Relaxed structures: amorphous Si50Y24B18Al8 oxide

A learned potential made each cell by melting and quenching, and DFT then relaxed it at 0 K.

A cell of the glass, with its volume free (Al3B6O63Si18Y9), relaxed in r2SCAN+rVV10:
99
Lattice="10.8411 0 0 0 10.8411 0 0 0 10.8411" pbc="T T T"
O 0.152 2.242 0.006
Si 9.36 2.238 0.032
O 6.828 5.537 0.081
B 3.939 3.396 0.151
O 6.111 8.277 0.2
Si 0.714 6.103 0.54
Si 1.629 2.287 0.613
B 5.703 9.526 0.595
O 2.409 0.932 0.92
Y 4.881 6.433 0.98
O 4.136 4.202 1.237
O 2.096 6.635 1.183
O 8.706 1.626 1.336
O 6.136 10.337 1.591
O 0.007 5.32 1.789
O 8.633 7.248 1.979
O 4.037 8.346 1.973
Y 3.762 10.563 2.029
O 1.491 3.103 2.078
Al 2.418 7.896 2.32
O 1.607 9.464 2.338
O 9.731 9.972 2.357
Y 7.971 0.278 2.706
Si 0.548 4.228 2.871
O 6.514 6.337 3.125
Si 0.244 9.847 3.143
Y 3.574 3.508 3.26
Si 7.93 7.196 3.397
B 5.627 5.372 3.545
O 10.089 3.616 3.585
O 4.282 5.736 3.556
O 3.763 1.296 3.678
O 5.903 4.047 3.684
O 7.362 8.779 3.702
O 0.537 0.373 4.017
O 1.667 4.686 3.963
O 2.125 7.493 4.017
O 5.259 10.185 4.217
O 8.053 1.992 4.322
O 0.138 8.741 4.396
Si 9.298 2.912 4.813
O 8.636 6.78 4.771
B 1.153 8.002 4.852
Si 6.301 9.123 4.854
Si 4.426 0.564 4.982
Y 2.891 5.898 5.364
O 5.521 7.851 5.445
O 9.271 10.55 5.449
Si 10.719 0.521 5.49
O 3.935 3.89 5.534
Y 6.452 3.325 5.644
O 10.383 2.073 5.707
O 5.422 1.466 5.789
O 8.65 3.955 5.874
O 3.365 10.566 5.912
O 7.074 9.871 6.123
O 1.384 7.608 6.154
O 6.507 5.479 6.302
B 8.376 10.283 6.421
O 2.451 2 6.625
Si 5.85 6.865 6.725
O 0.833 10.809 6.667
Y 8.738 5.929 6.766
Si 3.342 3.293 6.93
Si 2.358 0.432 7
O 4.298 6.525 7.175
O 2.308 4.433 7.413
O 0.088 6.038 7.398
B 0.819 7.311 7.463
O 8.653 10.389 7.742
O 6.776 7.655 7.761
O 4.609 3.098 7.89
O 0.174 8.313 8.208
O 2.06 6.877 8.329
O 2.758 0.225 8.517
Al 1.248 5.246 8.498
O 4.109 8.694 8.541
Si 3.67 7.124 8.592
Y 6.236 9.703 8.58
O 6.061 0.993 8.677
O 6.872 3.6 8.875
Si 5.655 2.496 9.003
O 8.482 5.775 9.022
Si 9.067 10.589 9.331
O 8.958 1.321 9.57
Al 3.253 9.862 9.621
O 4.103 6.29 9.842
Si 0.465 8.677 9.783
Si 7.688 4.628 9.871
O 10.474 10.056 9.902
O 7.963 9.591 9.969
O 0.829 5.114 10.134
O 1.966 8.923 10.251
O 5.005 2.716 10.467
O 2.66 3.155 10.514
O 8.819 3.735 10.616
O 4.631 10.131 10.684
Y 8.178 7.398 10.774
O 10.694 7.452 10.769

A cell of the glass, with its volume free (Al3B7O63Si18Y8), relaxed in r2SCAN+rVV10:
99
Lattice="11.043 0 0 0 11.043 0 0 0 11.043" pbc="T T T"
B 8.957 6.618 0.312
O 10.138 0.826 0.502
B 6.108 3.74 0.488
Si 0.242 7.779 0.532
O 7.388 3.847 0.898
O 1.54 6.951 1.104
Al 5.146 8.238 1.153
O 5.06 3.963 1.335
Si 4.149 5.302 1.297
O 3.688 9.17 1.326
Si 3.591 10.788 1.435
O 8.585 6.026 1.463
O 5.141 0.258 1.73
O 10.552 8.63 1.684
O 4.919 6.624 1.856
Si 7.996 4.689 2.166
O 2.88 4.999 2.235
O 6.466 8.669 2.195
O 0.302 4.999 2.417
Si 1.592 5.941 2.412
Y 9.389 1.316 2.472
O 7.288 1.663 2.471
O 8.803 9.997 2.532
O 2.624 0.278 2.576
O 9.203 3.664 2.659
B 10.1 9.414 2.674
Si 5.982 0.921 2.91
O 0.235 2.382 3.205
Si 7.439 9.389 3.232
O 7.062 5.14 3.339
Si 10.69 3.88 3.362
O 1.58 6.859 3.722
O 10.832 9.785 3.742
O 4.925 1.702 3.908
O 6.588 10.692 3.9
Y 5.914 6.826 4.004
Y 2.123 1.586 4.144
O 7.812 8.329 4.354
O 2.161 3.728 4.786
O 3.983 6.292 4.768
O 9.438 0.692 4.909
O 10.488 4.37 4.861
Si 2.571 6.959 4.998
O 5.153 8.92 5.008
Si 10.667 10.663 5.15
O 2.739 8.588 5.249
O 5.808 3.807 5.333
Si 5.21 2.327 5.411
B 3.898 9.213 5.417
O 1.011 0.338 5.474
Al 5.959 10.451 5.712
B 2.878 3.633 5.874
O 3.703 2.46 6.035
O 6.738 6.323 6.02
O 6.135 1.199 6.128
O 8.229 4.146 6.169
Si 9.737 4.81 6.211
O 3.965 10.415 6.211
Si 6.725 4.747 6.304
O 1.749 6.471 6.323
O 9.719 6.369 6.435
O 10.165 9.738 6.413
Y 8.371 8.002 6.504
O 7.334 10.019 6.662
Y 8.509 0.708 6.989
O 2.864 4.451 7.003
B 2.133 5.642 7.315
O 10.432 3.956 7.446
O 6.116 4.38 7.794
Si 3.641 10.142 7.856
O 2.405 9.178 8.223
O 5.044 9.412 8.245
O 8.283 2.504 8.4
O 4.507 6.807 8.446
O 3.461 0.564 8.456
O 7.088 7.784 8.532
Y 0.144 9.581 8.456
O 2.029 5.86 8.638
O 9.335 8.324 8.736
O 9.844 0.289 8.841
Si 9.595 3.54 8.77
Si 5.504 7.97 8.893
Al 7.183 3.778 9.034
Y 3.986 4.424 9.014
B 8.251 7.828 9.346
O 8.642 4.71 9.376
O 1.105 0.639 9.654
O 2.892 2.743 9.746
Si 2.68 1.177 9.769
O 10.552 2.743 9.778
Y 2.8 7.472 9.905
Si 10.606 1.133 10.05
O 5.888 3.526 10.189
O 0.86 8.612 10.354
O 5.205 8.151 10.473
O 8.05 7.332 10.611
O 3.712 5.63 10.827
O 3.264 0.36 11.024
O 10.279 6.662 11.02

A cell of the glass, with its volume free (Al3B6O63Si18Y9), relaxed in r2SCAN+rVV10:
99
Lattice="10.7263 0 0 0 10.7263 0 0 0 10.7263" pbc="T T T"
Si 8.749 0.532 0.323
O 2.85 0.246 0.45
Si 0.231 5.165 0.425
Y 2.779 7.386 0.376
O 10.716 3.573 0.578
Si 5.232 4.802 0.635
O 5.291 6.448 0.615
Y 1.265 1.665 0.718
Y 8.387 3.689 0.826
O 10.076 0.232 1.194
O 7.626 1.347 1.3
O 8.38 7.753 1.345
O 4.334 8.818 1.317
Si 3.804 10.347 1.564
O 5.099 0.615 1.805
O 1.412 8.405 1.926
O 4.703 4.165 1.986
O 0.104 5.775 1.956
O 2.453 5.883 2.216
Si 6.598 0.504 2.301
O 7.533 5.462 2.292
Y 6.436 7.633 2.283
O 7.23 9.791 2.433
O 1.789 2.211 2.686
B 1.179 6.018 2.747
Y 9.594 9.218 2.677
O 8.271 3.209 3.02
O 2.978 10.325 2.995
Al 3.697 5.019 3.138
Si 1.971 9.082 3.285
O 4.648 6.442 3.643
Si 7.853 4.697 3.651
O 6.646 1.324 3.848
B 4.167 7.656 4.007
O 8.195 7.81 3.962
O 9.213 0.314 4.061
Al 8.481 1.85 4.104
Si 2.492 2.487 4.102
O 0.913 6.313 4.054
O 5.237 8.595 4.13
O 0.654 9.543 4.095
O 4.068 1.969 4.157
O 2.897 8.041 4.16
O 2.8 4.085 4.288
O 9.178 4.98 4.61
O 6.608 4.672 4.665
Si 5.351 1.529 4.945
O 9.499 2.683 5.299
B 9.887 4.002 5.253
O 1.646 1.864 5.376
Si 8.076 8.03 5.518
O 5.025 0.114 5.634
Si 1.017 5.944 5.601
Si 5.429 9.304 5.584
Y 10.71 0.222 5.676
O 0.373 4.412 5.84
O 7.022 9.276 5.944
O 5.92 2.48 6.116
O 2.542 6.03 6.136
Al 6.412 5.418 6.195
O 9.418 8.737 6.173
O 7.422 6.838 6.413
O 0.141 6.886 6.53
O 4.479 8.435 6.533
O 1.012 9.155 6.845
B 3.477 5.416 6.879
O 4.791 5.754 6.85
B 10.597 8.193 6.931
Y 1.224 2.848 7.437
O 9.19 0.388 7.584
Si 6.21 2.919 7.673
O 3.017 4.367 7.709
O 6.748 4.453 7.651
O 1.162 0.718 7.889
O 9.918 2.983 7.967
Si 1.731 9.974 8.104
Si 4.326 8.683 8.152
O 3.338 9.964 8.2
O 7.336 1.971 8.283
O 10.09 8.243 8.316
Y 7.962 9.285 8.269
Si 8.96 1.785 8.374
O 4.846 2.704 8.524
O 5.858 8.788 8.632
O 3.786 7.41 8.995
Si 3.586 3.567 9.075
Y 5.899 6.384 9.091
B 0.095 8.436 9.449
O 2.3 2.743 9.516
O 7.834 7.276 9.495
O 1.293 9.101 9.452
O 9.142 1.773 10.046
O 4.13 4.688 10.101
O 8.13 10.08 10.212
O 1.382 5.837 10.303
O 6.572 4.317 10.598
O 10.292 8.019 10.603
O 9.392 5.581 10.652
Si 8.893 7.156 10.699

A cell of the glass, with its volume free (Al3B7O63Si18Y8), relaxed in r2SCAN+rVV10:
99
Lattice="10.9289 0 0 0 10.9289 0 0 0 10.9289" pbc="T T T"
Si 6.405 2.102 0.098
Y 4.183 4.937 0.062
O 7.977 2.298 0.169
O 5.796 0.634 0.522
Si 10.503 6.412 0.507
O 2.664 6.663 0.457
O 1.327 0.919 0.611
O 0.247 4.92 0.561
O 8.897 6.405 0.576
Y 9.821 1.25 0.668
O 9.102 9.968 0.664
O 5.267 3.089 0.802
O 2.604 3.572 0.802
Si 7.809 5.382 1.132
Y 3.731 1.573 1.351
Si 1.257 4.125 1.58
B 2.946 6.969 1.742
O 0.083 7.279 1.767
B 8.351 10.11 1.805
O 6.65 6.071 2.003
O 8.604 4.353 2.071
O 0.444 2.832 2.193
O 4.157 6.412 2.156
O 8.327 0.489 2.31
B 0.906 8.161 2.357
O 7.617 9.174 2.528
O 2.255 7.835 2.556
O 1.761 5.025 2.815
O 0.417 9.331 2.827
Si 5.497 6.296 3.065
O 5.352 0.967 3.2
B 8.199 3.911 3.334
O 7.355 2.891 3.408
Al 7.149 1.203 3.456
O 2.943 1.769 3.525
Al 1.168 2.176 3.656
O 8.476 7.133 3.834
O 5.301 4.963 3.942
O 5.861 7.636 3.884
Si 7.376 8.313 3.887
O 0.437 0.708 4.037
Si 0.255 10.081 4.254
Si 4.3 1.332 4.377
O 8.668 4.566 4.444
O 9.714 9.839 4.841
Y 1.594 5.58 4.863
Si 9.053 6.074 4.923
O 7.643 0.704 5.032
O 0.85 3.311 5.003
O 4.874 2.586 5.206
O 10.603 6.28 5.169
O 1.344 9.398 5.227
Si 4.887 4.185 5.299
O 7.4 9.093 5.324
O 4.144 0.079 5.39
Si 8.399 10.367 5.629
O 3.443 4.748 5.774
O 8.191 6.32 6.27
O 2.491 7.21 6.316
O 2.258 1.8 6.536
Si 0.879 2.687 6.496
O 5.834 4.626 6.52
Si 1.868 8.7 6.57
B 3.864 10.692 6.675
O 10.638 1.714 6.937
O 3.18 9.608 7.04
O 8.863 10.707 7.169
Y 4.29 6.171 7.348
O 1.156 3.94 7.543
O 6.186 7.542 7.602
Si 7.783 6.984 7.653
O 4.206 0.672 7.763
O 0.833 8.656 7.798
Si 9.43 1.154 7.898
O 8.396 2.345 7.933
Si 2.849 1.577 8.025
Y 6.809 3.594 8.177
O 8.65 8.137 8.261
B 2.261 4.138 8.358
O 3.126 3.064 8.658
O 7.632 5.692 8.677
O 2.621 5.35 8.835
O 1.732 0.797 8.864
O 4.066 7.78 8.948
O 5.342 5.184 9.141
Si 5.631 8.178 9.072
O 5.906 9.728 9.223
O 9.918 0.617 9.368
O 5.87 1.951 9.421
Y 1.939 7.539 9.444
Y 10.006 9.228 9.407
Al 5.194 0.265 9.75
B 6.584 5.814 9.717
O 10.831 7.174 10.067
O 6.319 7.17 10.165
Si 1.905 0.053 10.323
O 1.311 9.498 10.301
O 3.553 0.159 10.48
O 6.942 4.874 10.772

A cell of the glass, with its volume free (Al3B6O63Si18Y9), relaxed in r2SCAN+rVV10:
99
Lattice="10.9628 0 0 0 10.9628 0 0 0 10.9628" pbc="T T T"
O 3.451 7.993 0.167
O 2.048 1.477 0.259
O 2.733 3.846 0.281
O 8.95 6.652 0.279
Si 9.091 8.245 0.326
Si 2.235 10.828 0.264
O 0.006 3.888 0.54
Si 4.584 9.055 0.513
O 3.791 10.519 0.51
O 1.531 6.081 0.659
O 10.689 8.618 0.68
O 7.152 4.095 0.803
O 4.657 2.099 1.052
Si 3.085 2.489 1.102
O 8.217 9.189 1.305
O 6.834 0.576 1.44
O 9.54 0.586 1.385
O 1.307 10.516 1.624
Si 8.218 10.771 1.829
Y 9.047 5.107 1.939
Si 0.477 9.179 2.026
Y 0.113 1.91 2.073
O 5.102 8.953 2.07
Si 5.718 1.493 2.172
Si 1.272 6.457 2.234
Al 6.146 4.349 2.289
O 4.468 4.81 2.306
O 1.611 8.062 2.409
O 10.73 6.194 2.501
O 2.47 2.319 2.594
O 6.247 2.75 2.995
O 7.147 5.609 2.974
O 9.643 3.223 3.114
B 3.837 5.681 3.085
O 2.419 5.759 3.134
O 4.898 0.483 3.211
O 10.492 9.405 3.267
Si 4.853 9.774 3.45
O 8.163 10.559 3.454
O 4.402 6.576 3.955
O 3.32 9.706 4.012
O 0.616 1.175 4.16
Si 9.226 9.66 4.26
Y 2.882 0.972 4.411
B 9.498 3.718 4.379
Y 6.497 7.157 4.374
O 9.505 5.122 4.485
O 5.891 9.193 4.495
Y 2.615 7.68 4.787
O 8.653 8.235 4.78
O 0.585 7.083 4.877
Si 10.816 5.732 5.342
O 9.254 2.944 5.466
O 0.784 4.429 5.477
O 9.821 10.528 5.481
Si 0.2 0.448 5.55
O 1.548 10.588 5.923
O 3.351 2.167 6.253
O 7.389 6.571 6.312
Al 8.911 7.501 6.373
O 4.562 7.8 6.547
O 2.703 6.004 6.595
O 0.011 1.505 6.793
O 10.078 6.212 6.759
O 4.378 10.15 6.949
Si 9.707 2.55 6.969
B 5.159 9.064 7.054
Y 1.728 4.029 7.273
O 5.925 5.096 7.43
B 7.064 5.875 7.459
Si 3.503 7.021 7.541
O 9.174 8.769 7.505
O 8.419 1.871 7.618
O 5.775 2.036 7.731
Si 4.163 2.152 7.687
O 6.313 8.914 7.734
O 10.386 3.683 7.896
Y 2.5 10.448 7.89
O 2.503 8.181 8.078
O 3.85 3.74 8.186
O 7.85 5.945 8.541
Si 7.139 1.73 8.591
O 3.331 1.262 8.711
Si 4.92 4.869 8.683
B 9.508 8.438 8.742
O 4.097 6.261 8.853
Y 9.826 5.478 9.032
O 10.528 7.633 9.143
Al 6.879 9.569 9.246
O 7.125 0.297 9.254
O 1.21 5.11 9.355
O 7.367 2.906 9.718
O 8.619 8.879 9.779
O 1.633 10.034 9.966
O 5.576 4.448 10.074
Y 1.664 7.738 10.057
B 6.705 3.797 10.513
O 5.836 9.043 10.496
Si 1.34 4.593 10.907

A cell of the glass, with its volume free (Al2B7O63Si18Y9), relaxed in r2SCAN+rVV10:
99
Lattice="10.8898 0 0 0 10.8898 0 0 0 10.8898" pbc="T T T"
Y 9.957 1.119 0.034
O 7.184 8.6 0.043
O 4.606 8.529 0.22
O 0.706 2.761 0.395
O 6.038 10.835 0.545
O 4 2.723 0.582
Y 1.779 4.8 0.633
O 8.194 6.486 1.064
Si 9.27 5.168 1.174
O 8.095 0.891 1.357
B 6.816 0.501 1.534
O 10.749 5.69 1.51
O 4.065 5.083 1.613
B 0.771 2.323 1.683
O 6.488 3.239 1.93
Al 4.767 3.521 1.896
O 10.633 1.597 2.161
O 1.871 2.738 2.415
O 8.605 4.196 2.351
B 3.486 6.049 2.396
B 7.168 4.279 2.476
Y 6.521 7.369 2.605
O 2.176 5.914 2.667
O 9.74 8.698 2.682
O 6.225 0.552 2.826
O 4.281 7.124 2.769
O 5.058 9.239 3.016
O 7.453 9.373 2.993
O 6.586 5.307 3.083
Y 0.537 7.348 3.142
B 3.837 8.48 3.079
B 8.844 9.524 3.173
Y 8.839 1.96 3.337
O 2.564 8.724 3.271
O 4.177 3.057 3.511
B 6.19 10.083 3.491
Si 2.615 2.701 3.855
O 9.245 10.674 3.96
O 9.836 6.222 4.301
O 2.857 1.337 4.702
O 7.177 2.526 4.765
O 10.298 2.534 4.822
O 1.789 3.755 4.772
O 6.445 7.532 4.817
Y 5.177 1.384 4.85
O 6.154 10.343 4.881
Si 9.699 10.211 5.5
Si 0.469 3.35 5.64
Si 6.143 6.302 5.748
O 8.876 8.858 5.689
O 0.409 9.833 5.658
O 7.221 5.091 5.797
O 4.662 5.616 5.782
Si 10.259 6.185 5.816
O 0.724 7.164 5.76
Si 7.047 3.508 6.019
O 10.698 4.68 6.341
O 5.411 3.198 6.395
O 9.343 0.508 6.485
Y 2.262 0.226 6.585
Si 1.013 8.538 6.597
Y 6.95 9.163 6.566
O 2.512 8.973 6.744
Si 4.471 4.463 6.92
O 4.467 0.463 6.978
O 1.047 2.583 7.021
O 8.07 3.131 7.199
O 2.935 4.249 7.201
O 9.382 6.537 7.198
O 6.244 7.058 7.248
O 6.946 0.611 7.631
Al 8.501 1.437 7.646
O 0.069 8.456 7.931
Si 1.869 3.48 8.172
Si 9.478 7.871 8.216
Si 5.459 0.473 8.261
O 5.253 4.882 8.283
O 8.254 8.876 8.285
O 1.462 0.253 8.491
Y 9.631 4.2 8.649
Si 5.618 6.417 8.632
O 9.406 1.989 9.015
O 0.895 4.431 9.018
O 4.303 7.24 8.954
O 5.568 9.878 9.022
O 2.769 2.638 9.175
O 5.083 1.578 9.357
O 6.798 6.358 9.721
O 9.359 7.146 9.713
O 2.414 8.983 9.699
Si 1.756 10.453 9.905
Si 3.704 1.814 10.214
Si 3.391 7.829 10.19
Si 7.937 7.221 10.498
O 2.994 0.428 10.61
Si 5.818 9.486 10.601
O 9.133 4.41 10.666
O 2.582 6.644 10.848
O 0.436 10.438 10.812
